Relaxed structures from a DFT study of EtI adsorbed on bare Mo(110)

They can include metastable forms and reference structures, such as a clean host or a free molecule. Learned potentials proposed many of the starting structures, and made any amorphous part.

A slab (C2H5IMo64), relaxed in r2SCAN+rVV10 with the first 32 atoms held:
72
Lattice="10.8912 0 0 -3.6304 10.2683 0 0 0 28" pbc="T T F"
Mo 0.908 1.284 5
Mo 3.63 1.284 5
Mo 6.353 1.284 5
Mo 9.076 1.284 5
Mo 0 3.851 5
Mo 2.723 3.851 5
Mo 5.446 3.851 5
Mo 8.168 3.851 5
Mo -0.908 6.418 5
Mo 1.815 6.418 5
Mo 4.538 6.418 5
Mo 7.261 6.418 5
Mo -1.815 8.985 5
Mo 0.908 8.985 5
Mo 3.63 8.985 5
Mo 6.353 8.985 5
Mo 0 0 7.223
Mo 2.723 0 7.223
Mo 5.446 0 7.223
Mo 8.168 0 7.223
Mo -0.908 2.567 7.223
Mo 1.815 2.567 7.223
Mo 4.538 2.567 7.223
Mo 7.261 2.567 7.223
Mo -1.815 5.134 7.223
Mo 0.908 5.134 7.223
Mo 3.63 5.134 7.223
Mo 6.353 5.134 7.223
Mo -2.723 7.701 7.223
Mo 0 7.701 7.223
Mo 2.723 7.701 7.223
Mo 5.446 7.701 7.223
Mo 2.725 3.848 9.445
Mo 5.444 3.852 9.446
Mo -0.907 6.431 9.444
Mo -1.818 8.986 9.449
Mo 6.353 8.985 9.45
Mo 0.902 1.286 9.453
Mo 3.632 1.283 9.451
Mo 6.348 1.284 9.453
Mo 9.077 1.274 9.453
Mo 8.173 3.849 9.461
Mo -0.008 3.853 9.469
Mo 1.817 6.416 9.457
Mo 4.539 6.417 9.451
Mo 7.267 6.414 9.454
Mo 0.906 8.985 9.458
Mo 3.629 8.983 9.461
Mo 2.722 0.001 11.59
Mo 10.888 0 11.593
Mo -0.858 2.532 11.649
Mo 7.22 2.546 11.556
Mo 1.829 2.558 11.583
Mo 4.528 2.568 11.596
Mo 0.929 5.137 11.58
Mo 3.648 5.127 11.582
Mo 6.319 5.142 11.591
Mo 9.043 5.158 11.633
Mo -2.723 7.7 11.587
Mo -0.006 7.717 11.576
Mo 2.724 7.712 11.585
Mo 5.449 7.698 11.589
Mo 1.815 10.266 11.591
Mo 4.542 10.259 11.588
I 9.056 3.707 14.022
H 1.306 4.715 13.966
H 0.359 6.103 14.581
C 0.834 5.161 14.863
C -0.119 4.205 15.494
H 1.668 5.391 15.535
H 0.29 3.219 15.704
H -0.679 4.601 16.337

A slab (C2H5IMo64), relaxed in r2SCAN+rVV10 with the first 32 atoms held:
72
Lattice="10.8912 0 0 -3.6304 10.2683 0 0 0 28" pbc="T T F"
Mo 0.908 1.284 5
Mo 3.63 1.284 5
Mo 6.353 1.284 5
Mo 9.076 1.284 5
Mo 0 3.851 5
Mo 2.723 3.851 5
Mo 5.446 3.851 5
Mo 8.168 3.851 5
Mo -0.908 6.418 5
Mo 1.815 6.418 5
Mo 4.538 6.418 5
Mo 7.261 6.418 5
Mo -1.815 8.985 5
Mo 0.908 8.985 5
Mo 3.63 8.985 5
Mo 6.353 8.985 5
Mo 0 0 7.223
Mo 2.723 0 7.223
Mo 5.446 0 7.223
Mo 8.168 0 7.223
Mo -0.908 2.567 7.223
Mo 1.815 2.567 7.223
Mo 4.538 2.567 7.223
Mo 7.261 2.567 7.223
Mo -1.815 5.134 7.223
Mo 0.908 5.134 7.223
Mo 3.63 5.134 7.223
Mo 6.353 5.134 7.223
Mo -2.723 7.701 7.223
Mo 0 7.701 7.223
Mo 2.723 7.701 7.223
Mo 5.446 7.701 7.223
Mo 0.892 1.282 9.444
Mo 5.458 3.855 9.448
Mo 1.812 6.419 9.447
Mo 0.914 8.981 9.445
Mo 3.628 1.292 9.463
Mo 6.35 1.288 9.452
Mo 9.075 1.284 9.45
Mo 0.005 3.846 9.455
Mo 2.726 3.846 9.462
Mo 8.169 3.85 9.451
Mo -0.908 6.418 9.453
Mo 4.535 6.421 9.455
Mo 7.26 6.418 9.46
Mo -1.813 8.985 9.459
Mo 3.632 8.983 9.452
Mo 6.354 8.985 9.459
Mo 8.169 0 11.587
Mo 4.581 2.533 11.641
Mo -0.906 2.567 11.588
Mo 1.78 2.589 11.639
Mo 7.26 2.567 11.59
Mo -1.813 5.133 11.589
Mo 6.362 5.134 11.587
Mo 0.896 5.158 11.59
Mo 3.631 5.171 11.559
Mo 0.009 7.693 11.592
Mo 2.718 7.708 11.596
Mo 5.449 7.701 11.593
Mo 8.162 7.7 11.594
Mo -0.909 10.242 11.551
Mo 1.824 10.25 11.587
Mo 7.249 10.267 11.585
I 3.173 2.79 14.059
H 2.769 0.14 14.46
H 5.295 0.389 14.501
C 3.284 0.805 15.157
C 4.71 0.437 15.428
H 1.123 9.711 15.885
H 2.677 0.985 16.043
H 5.197 1.143 16.102

A slab (C2H5IMo64), relaxed in r2SCAN+rVV10 with the first 32 atoms held:
72
Lattice="10.8912 0 0 -3.6304 10.2683 0 0 0 28" pbc="T T F"
Mo 0.908 1.284 5
Mo 3.63 1.284 5
Mo 6.353 1.284 5
Mo 9.076 1.284 5
Mo 0 3.851 5
Mo 2.723 3.851 5
Mo 5.446 3.851 5
Mo 8.168 3.851 5
Mo -0.908 6.418 5
Mo 1.815 6.418 5
Mo 4.538 6.418 5
Mo 7.261 6.418 5
Mo -1.815 8.985 5
Mo 0.908 8.985 5
Mo 3.63 8.985 5
Mo 6.353 8.985 5
Mo 0 0 7.223
Mo 2.723 0 7.223
Mo 5.446 0 7.223
Mo 8.168 0 7.223
Mo -0.908 2.567 7.223
Mo 1.815 2.567 7.223
Mo 4.538 2.567 7.223
Mo 7.261 2.567 7.223
Mo -1.815 5.134 7.223
Mo 0.908 5.134 7.223
Mo 3.63 5.134 7.223
Mo 6.353 5.134 7.223
Mo -2.723 7.701 7.223
Mo 0 7.701 7.223
Mo 2.723 7.701 7.223
Mo 5.446 7.701 7.223
Mo 5.445 3.838 9.448
Mo -0.902 6.413 9.445
Mo 1.812 6.42 9.447
Mo 6.35 9 9.444
Mo 0.908 1.283 9.458
Mo 3.629 1.284 9.46
Mo 6.354 1.283 9.451
Mo 9.075 1.284 9.45
Mo 0.002 3.849 9.452
Mo 2.719 3.852 9.455
Mo 8.163 3.852 9.452
Mo 4.543 6.416 9.462
Mo 7.252 6.418 9.463
Mo -1.814 8.982 9.459
Mo 0.907 8.985 9.453
Mo 3.636 8.981 9.455
Mo -0.003 0.011 11.585
Mo 2.722 0.007 11.594
Mo -0.907 2.566 11.587
Mo 1.817 2.564 11.593
Mo 4.541 2.559 11.587
Mo 7.26 2.568 11.59
Mo -1.795 5.132 11.587
Mo 0.9 5.136 11.596
Mo 3.596 5.121 11.559
Mo 6.4 5.105 11.642
Mo -2.698 7.712 11.551
Mo 0.011 7.696 11.592
Mo 2.696 7.704 11.589
Mo 5.412 7.726 11.638
Mo 1.817 10.267 11.589
Mo 4.539 10.266 11.588
I 5.692 6.35 14.06
H 8.671 5.163 14.497
H 8.051 7.626 14.452
C 7.603 6.917 15.152
C 8.435 5.701 15.423
H -1.504 6.001 15.871
H 7.231 7.429 16.038
H 7.94 5.007 16.104

A slab (C2H5IMo64), relaxed in r2SCAN+rVV10 with the first 32 atoms held:
72
Lattice="10.8912 0 0 -3.6304 10.2683 0 0 0 28" pbc="T T F"
Mo 0.908 1.284 5
Mo 3.63 1.284 5
Mo 6.353 1.284 5
Mo 9.076 1.284 5
Mo 0 3.851 5
Mo 2.723 3.851 5
Mo 5.446 3.851 5
Mo 8.168 3.851 5
Mo -0.908 6.418 5
Mo 1.815 6.418 5
Mo 4.538 6.418 5
Mo 7.261 6.418 5
Mo -1.815 8.985 5
Mo 0.908 8.985 5
Mo 3.63 8.985 5
Mo 6.353 8.985 5
Mo 0 0 7.223
Mo 2.723 0 7.223
Mo 5.446 0 7.223
Mo 8.168 0 7.223
Mo -0.908 2.567 7.223
Mo 1.815 2.567 7.223
Mo 4.538 2.567 7.223
Mo 7.261 2.567 7.223
Mo -1.815 5.134 7.223
Mo 0.908 5.134 7.223
Mo 3.63 5.134 7.223
Mo 6.353 5.134 7.223
Mo -2.723 7.701 7.223
Mo 0 7.701 7.223
Mo 2.723 7.701 7.223
Mo 5.446 7.701 7.223
Mo 0.892 1.281 9.443
Mo 5.457 3.854 9.45
Mo 1.812 6.419 9.447
Mo 0.914 8.98 9.444
Mo 3.628 1.292 9.463
Mo 6.35 1.288 9.452
Mo 9.074 1.285 9.451
Mo 0.005 3.846 9.455
Mo 2.726 3.846 9.462
Mo 8.169 3.85 9.451
Mo -0.908 6.418 9.452
Mo 4.535 6.42 9.455
Mo 7.26 6.418 9.46
Mo -1.812 8.985 9.457
Mo 3.632 8.983 9.452
Mo 6.354 8.985 9.459
Mo 8.168 0 11.589
Mo 10.88 -0.001 11.583
Mo 4.581 2.531 11.644
Mo -0.906 2.567 11.588
Mo 1.781 2.589 11.639
Mo 7.259 2.567 11.59
Mo -1.813 5.134 11.589
Mo 6.362 5.134 11.588
Mo 0.895 5.158 11.589
Mo 3.633 5.17 11.558
Mo 0.009 7.693 11.592
Mo 2.718 7.709 11.596
Mo 5.45 7.701 11.593
Mo 8.162 7.699 11.592
Mo -0.905 10.242 11.551
Mo 1.823 10.252 11.585
I 3.149 2.807 14.062
H 3.614 0.173 14.47
H 1.093 0.383 14.638
C 3.124 0.834 15.189
C 1.716 0.454 15.535
H 3.772 1.031 16.042
H -1.919 9.735 16.009
H 1.255 1.163 16.224

A slab (C2H5IMo64), relaxed in r2SCAN+rVV10 with the first 32 atoms held:
72
Lattice="10.8912 0 0 -3.6304 10.2683 0 0 0 28" pbc="T T F"
Mo 0.908 1.284 5
Mo 3.63 1.284 5
Mo 6.353 1.284 5
Mo 9.076 1.284 5
Mo 0 3.851 5
Mo 2.723 3.851 5
Mo 5.446 3.851 5
Mo 8.168 3.851 5
Mo -0.908 6.418 5
Mo 1.815 6.418 5
Mo 4.538 6.418 5
Mo 7.261 6.418 5
Mo -1.815 8.985 5
Mo 0.908 8.985 5
Mo 3.63 8.985 5
Mo 6.353 8.985 5
Mo 0 0 7.223
Mo 2.723 0 7.223
Mo 5.446 0 7.223
Mo 8.168 0 7.223
Mo -0.908 2.567 7.223
Mo 1.815 2.567 7.223
Mo 4.538 2.567 7.223
Mo 7.261 2.567 7.223
Mo -1.815 5.134 7.223
Mo 0.908 5.134 7.223
Mo 3.63 5.134 7.223
Mo 6.353 5.134 7.223
Mo -2.723 7.701 7.223
Mo 0 7.701 7.223
Mo 2.723 7.701 7.223
Mo 5.446 7.701 7.223
Mo 3.628 1.279 9.443
Mo 9.081 1.277 9.447
Mo -0.003 3.834 9.433
Mo 7.272 6.42 9.436
Mo 3.645 8.989 9.429
Mo 0.908 1.285 9.453
Mo 6.341 1.286 9.466
Mo 2.727 3.845 9.464
Mo 5.437 3.85 9.455
Mo 8.169 3.854 9.463
Mo -0.902 6.416 9.468
Mo 1.809 6.42 9.455
Mo 4.541 6.42 9.459
Mo -1.811 8.986 9.457
Mo 0.913 8.977 9.471
Mo 6.353 8.981 9.456
Mo 0.003 -0.001 11.586
Mo 2.727 0.015 11.59
Mo 5.451 0.011 11.552
Mo 7.336 2.52 11.562
Mo -0.898 2.558 11.593
Mo 1.805 2.567 11.584
Mo 0.915 5.11 11.612
Mo 3.632 5.118 11.588
Mo 6.364 5.103 11.63
Mo 9.047 5.125 11.581
Mo 2.758 7.673 11.612
Mo 5.431 7.707 11.572
Mo 8.167 7.687 11.592
Mo -0.072 7.75 11.63
Mo 4.546 10.267 11.592
Mo 4.534 2.605 11.725
C 4.863 4.296 13.394
H 4.955 2.006 13.599
H 5.827 4.84 13.637
H 4.085 4.97 13.812
I 1.291 6.782 13.912
C 4.847 2.992 14.186
H 3.928 2.874 14.759
H 5.715 2.913 14.843

A slab (C2H5IMo64), relaxed in r2SCAN+rVV10 with the first 32 atoms held:
72
Lattice="10.8912 0 0 -3.6304 10.2683 0 0 0 28" pbc="T T F"
Mo 0.908 1.284 5
Mo 3.63 1.284 5
Mo 6.353 1.284 5
Mo 9.076 1.284 5
Mo 0 3.851 5
Mo 2.723 3.851 5
Mo 5.446 3.851 5
Mo 8.168 3.851 5
Mo -0.908 6.418 5
Mo 1.815 6.418 5
Mo 4.538 6.418 5
Mo 7.261 6.418 5
Mo -1.815 8.985 5
Mo 0.908 8.985 5
Mo 3.63 8.985 5
Mo 6.353 8.985 5
Mo 0 0 7.223
Mo 2.723 0 7.223
Mo 5.446 0 7.223
Mo 8.168 0 7.223
Mo -0.908 2.567 7.223
Mo 1.815 2.567 7.223
Mo 4.538 2.567 7.223
Mo 7.261 2.567 7.223
Mo -1.815 5.134 7.223
Mo 0.908 5.134 7.223
Mo 3.63 5.134 7.223
Mo 6.353 5.134 7.223
Mo -2.723 7.701 7.223
Mo 0 7.701 7.223
Mo 2.723 7.701 7.223
Mo 5.446 7.701 7.223
Mo 3.625 1.263 9.427
Mo -0.003 3.863 9.438
Mo 5.435 3.855 9.448
Mo 7.279 6.427 9.432
Mo -1.811 8.98 9.447
Mo 3.623 8.982 9.443
Mo 0.901 1.289 9.47
Mo 6.356 1.276 9.459
Mo 9.074 1.281 9.453
Mo 2.725 3.848 9.472
Mo 8.166 3.857 9.457
Mo -0.905 6.414 9.453
Mo 1.822 6.418 9.459
Mo 4.543 6.412 9.469
Mo 0.907 8.984 9.455
Mo 6.338 8.994 9.473
Mo 5.436 0.011 11.564
Mo 4.551 2.546 11.607
Mo 1.811 2.557 11.564
Mo 7.249 2.581 11.558
Mo 9.936 2.572 11.631
Mo 0.898 5.124 11.594
Mo 6.374 5.131 11.609
Mo 9.071 5.114 11.592
Mo 3.557 5.186 11.641
Mo -2.716 7.693 11.584
Mo 0.002 7.698 11.58
Mo 2.738 7.711 11.591
Mo 5.442 7.701 11.574
Mo -3.573 10.209 11.61
Mo -0.919 10.264 11.589
Mo 8.197 0.017 11.72
C 9.693 0.854 13.346
H 7.548 0.081 13.622
H 9.914 1.929 13.626
H 10.614 0.31 13.699
I 4.962 4.192 13.906
C 8.509 0.383 14.182
H 8.127 1.182 14.821
H 5.123 9.773 14.778

A slab (C2H5IMo64), relaxed in rev-vdW-DF2 with the first 32 atoms held:
72
Lattice="10.9054 0 0 -3.6351 10.2817 0 0 0 28.0364" pbc="T T F"
Mo 0.909 1.286 5.007
Mo 3.635 1.286 5.007
Mo 6.361 1.286 5.007
Mo 9.088 1.286 5.007
Mo 0 3.856 5.007
Mo 2.727 3.856 5.007
Mo 5.453 3.856 5.007
Mo 8.179 3.856 5.007
Mo -0.909 6.426 5.007
Mo 1.817 6.426 5.007
Mo 4.544 6.426 5.007
Mo 7.27 6.426 5.007
Mo -1.817 8.997 5.007
Mo 0.909 8.997 5.007
Mo 3.635 8.997 5.007
Mo 6.361 8.997 5.007
Mo 0 0 7.232
Mo 2.727 0 7.232
Mo 5.453 0 7.232
Mo 8.179 0 7.232
Mo -0.909 2.57 7.232
Mo 1.817 2.57 7.232
Mo 4.544 2.57 7.232
Mo 7.27 2.57 7.232
Mo -1.817 5.141 7.232
Mo 0.909 5.141 7.232
Mo 3.635 5.141 7.232
Mo 6.361 5.141 7.232
Mo -2.727 7.711 7.232
Mo 0 7.711 7.232
Mo 2.727 7.711 7.232
Mo 5.453 7.711 7.232
Mo 0.903 1.287 9.463
Mo 3.637 1.284 9.461
Mo 6.355 1.284 9.461
Mo 9.088 1.276 9.464
Mo -0.01 3.858 9.479
Mo 2.729 3.853 9.456
Mo 5.45 3.856 9.458
Mo 8.185 3.854 9.472
Mo -0.908 6.44 9.454
Mo 1.819 6.425 9.466
Mo 4.544 6.426 9.462
Mo 7.277 6.421 9.466
Mo -1.82 8.998 9.46
Mo 0.907 8.996 9.468
Mo 3.634 8.996 9.471
Mo 6.362 8.996 9.461
Mo 2.724 0.001 11.602
Mo 7.23 2.548 11.568
Mo 1.831 2.564 11.597
Mo 4.533 2.571 11.61
Mo 0.928 5.146 11.588
Mo 3.651 5.134 11.597
Mo 6.327 5.148 11.604
Mo 9.056 5.164 11.645
Mo -2.726 7.71 11.601
Mo -0.004 7.725 11.591
Mo 2.727 7.721 11.6
Mo 5.456 7.708 11.603
Mo 1.817 10.279 11.604
Mo 4.545 10.272 11.601
Mo 7.267 10.28 11.608
Mo -0.855 2.533 11.66
I 9.068 3.691 14.04
H 1.278 4.82 14.004
H 0.327 6.132 14.791
C 0.828 5.168 14.965
C -0.085 4.133 15.534
H 1.694 5.345 15.627
H 0.354 3.135 15.651
H -0.649 4.44 16.422

A slab (C2H5IMo64), relaxed in vdW-DF2 with the first 32 atoms held:
72
Lattice="11.1831 0 0 -3.7277 10.5435 0 0 0 28.7504" pbc="T T F"
Mo 0.932 1.318 5.134
Mo 3.727 1.318 5.134
Mo 6.523 1.318 5.134
Mo 9.319 1.318 5.134
Mo 0 3.954 5.134
Mo 2.796 3.954 5.134
Mo 5.592 3.954 5.134
Mo 8.387 3.954 5.134
Mo -0.932 6.59 5.134
Mo 1.864 6.59 5.134
Mo 4.66 6.59 5.134
Mo 7.456 6.59 5.134
Mo -1.864 9.226 5.134
Mo 0.932 9.226 5.134
Mo 3.727 9.226 5.134
Mo 6.523 9.226 5.134
Mo 0 0 7.417
Mo 2.796 0 7.417
Mo 5.592 0 7.417
Mo 8.387 0 7.417
Mo -0.932 2.636 7.417
Mo 1.864 2.636 7.417
Mo 4.66 2.636 7.417
Mo 7.456 2.636 7.417
Mo -1.864 5.272 7.417
Mo 0.932 5.272 7.417
Mo 3.727 5.272 7.417
Mo 6.523 5.272 7.417
Mo -2.796 7.907 7.417
Mo 0 7.907 7.417
Mo 2.796 7.907 7.417
Mo 5.592 7.907 7.417
Mo 0.924 1.321 9.707
Mo 3.729 1.317 9.707
Mo 6.517 1.318 9.706
Mo 9.321 1.309 9.71
Mo 2.802 3.949 9.698
Mo -0.012 3.954 9.723
Mo 5.588 3.956 9.703
Mo 8.396 3.953 9.722
Mo -0.935 6.604 9.699
Mo 1.866 6.587 9.711
Mo 4.66 6.59 9.706
Mo 7.464 6.583 9.712
Mo -1.866 9.227 9.706
Mo 0.931 9.223 9.713
Mo 3.727 9.228 9.714
Mo 6.524 9.224 9.707
Mo 2.793 0.001 11.898
Mo 11.178 0.002 11.902
Mo 1.878 2.636 11.895
Mo 4.651 2.636 11.906
Mo 7.411 2.611 11.864
Mo 0.962 5.288 11.857
Mo 3.74 5.265 11.903
Mo 6.491 5.278 11.898
Mo -2.79 7.902 11.898
Mo 0.001 7.919 11.893
Mo 2.797 7.917 11.902
Mo 5.595 7.905 11.899
Mo 1.863 10.537 11.903
Mo 4.656 10.533 11.897
Mo -0.874 2.598 11.959
Mo 9.287 5.302 11.956
I 9.447 3.835 14.516
H 0.579 6.257 14.951
H 0.95 3.769 15.365
C 0.19 4.341 15.89
C 0.424 5.831 15.948
H -0.405 6.359 16.424
H 1.333 6.039 16.527
H -0.107 3.874 16.825

A slab (C2H5IMo64), relaxed in rev-vdW-DF2 with the first 32 atoms held:
72
Lattice="10.9054 0 0 -3.6351 10.2817 0 0 0 28.0364" pbc="T T F"
Mo 0.909 1.286 5.007
Mo 3.635 1.286 5.007
Mo 6.361 1.286 5.007
Mo 9.088 1.286 5.007
Mo 0 3.856 5.007
Mo 2.727 3.856 5.007
Mo 5.453 3.856 5.007
Mo 8.179 3.856 5.007
Mo -0.909 6.426 5.007
Mo 1.817 6.426 5.007
Mo 4.544 6.426 5.007
Mo 7.27 6.426 5.007
Mo -1.817 8.997 5.007
Mo 0.909 8.997 5.007
Mo 3.635 8.997 5.007
Mo 6.361 8.997 5.007
Mo 0 0 7.232
Mo 2.727 0 7.232
Mo 5.453 0 7.232
Mo 8.179 0 7.232
Mo -0.909 2.57 7.232
Mo 1.817 2.57 7.232
Mo 4.544 2.57 7.232
Mo 7.27 2.57 7.232
Mo -1.817 5.141 7.232
Mo 0.909 5.141 7.232
Mo 3.635 5.141 7.232
Mo 6.361 5.141 7.232
Mo -2.727 7.711 7.232
Mo 0 7.711 7.232
Mo 2.727 7.711 7.232
Mo 5.453 7.711 7.232
Mo 3.631 1.266 9.44
Mo -0.004 3.867 9.449
Mo 7.288 6.433 9.443
Mo 0.901 1.291 9.481
Mo 6.363 1.276 9.468
Mo 9.087 1.28 9.461
Mo 2.73 3.852 9.483
Mo 5.442 3.861 9.46
Mo 8.178 3.863 9.467
Mo -0.907 6.423 9.464
Mo 1.824 6.426 9.469
Mo 4.55 6.419 9.48
Mo -1.815 8.992 9.459
Mo 0.907 8.995 9.465
Mo 3.628 8.995 9.455
Mo 6.346 9.006 9.483
Mo 5.443 0.01 11.578
Mo 1.813 2.56 11.576
Mo 4.562 2.553 11.624
Mo 7.262 2.579 11.562
Mo 9.95 2.573 11.647
Mo 0.897 5.131 11.608
Mo 6.382 5.133 11.626
Mo 9.082 5.121 11.607
Mo -2.721 7.702 11.6
Mo 0.002 7.707 11.592
Mo 2.739 7.724 11.607
Mo 5.451 7.711 11.586
Mo -3.575 10.221 11.623
Mo -0.919 10.277 11.605
Mo 8.21 0.02 11.733
Mo 3.554 5.198 11.65
C 9.711 0.849 13.361
H 7.554 0.075 13.637
H 9.931 1.934 13.643
H 10.642 0.304 13.716
I 4.929 4.227 13.928
C 8.527 0.369 14.2
H 5.141 9.759 14.791
H 8.146 1.167 14.855

A slab (C2H5IMo64), relaxed in vdW-DF2 with the first 32 atoms held:
72
Lattice="11.1831 0 0 -3.7277 10.5435 0 0 0 28.7504" pbc="T T F"
Mo 0.932 1.318 5.134
Mo 3.727 1.318 5.134
Mo 6.523 1.318 5.134
Mo 9.319 1.318 5.134
Mo 0 3.954 5.134
Mo 2.796 3.954 5.134
Mo 5.592 3.954 5.134
Mo 8.387 3.954 5.134
Mo -0.932 6.59 5.134
Mo 1.864 6.59 5.134
Mo 4.66 6.59 5.134
Mo 7.456 6.59 5.134
Mo -1.864 9.226 5.134
Mo 0.932 9.226 5.134
Mo 3.727 9.226 5.134
Mo 6.523 9.226 5.134
Mo 0 0 7.417
Mo 2.796 0 7.417
Mo 5.592 0 7.417
Mo 8.387 0 7.417
Mo -0.932 2.636 7.417
Mo 1.864 2.636 7.417
Mo 4.66 2.636 7.417
Mo 7.456 2.636 7.417
Mo -1.864 5.272 7.417
Mo 0.932 5.272 7.417
Mo 3.727 5.272 7.417
Mo 6.523 5.272 7.417
Mo -2.796 7.907 7.417
Mo 0 7.907 7.417
Mo 2.796 7.907 7.417
Mo 5.592 7.907 7.417
Mo 0.922 1.323 9.726
Mo 3.729 1.299 9.681
Mo 6.515 1.323 9.698
Mo 9.335 1.31 9.719
Mo -0.009 3.964 9.703
Mo 2.808 3.952 9.728
Mo 5.586 3.96 9.72
Mo 8.397 3.956 9.711
Mo -0.932 6.59 9.709
Mo 1.868 6.586 9.707
Mo 4.663 6.584 9.726
Mo 7.473 6.592 9.693
Mo -1.879 9.228 9.713
Mo 0.931 9.224 9.706
Mo 3.721 9.228 9.706
Mo 6.528 9.212 9.707
Mo 1.894 2.656 11.843
Mo 5.575 0.017 11.889
Mo 4.694 2.602 11.924
Mo 7.499 2.607 11.875
Mo 0.916 5.269 11.903
Mo 6.56 5.253 11.919
Mo 9.322 5.256 11.896
Mo 0.001 7.91 11.89
Mo 2.79 7.893 11.904
Mo 5.614 7.919 11.87
Mo 8.375 7.932 11.892
Mo -0.936 10.542 11.881
Mo 4.613 10.525 11.879
Mo 0.025 0.051 12.006
Mo 10.216 2.609 11.982
Mo 3.649 5.35 11.951
C 10.648 1.111 14.02
H -0.704 2.218 14.115
I 5.026 4.35 14.353
H 8.584 0.428 14.45
H 0.457 0.993 14.474
C 9.588 0.413 14.904
H 6.125 9.913 15.082
H 9.484 0.907 15.878
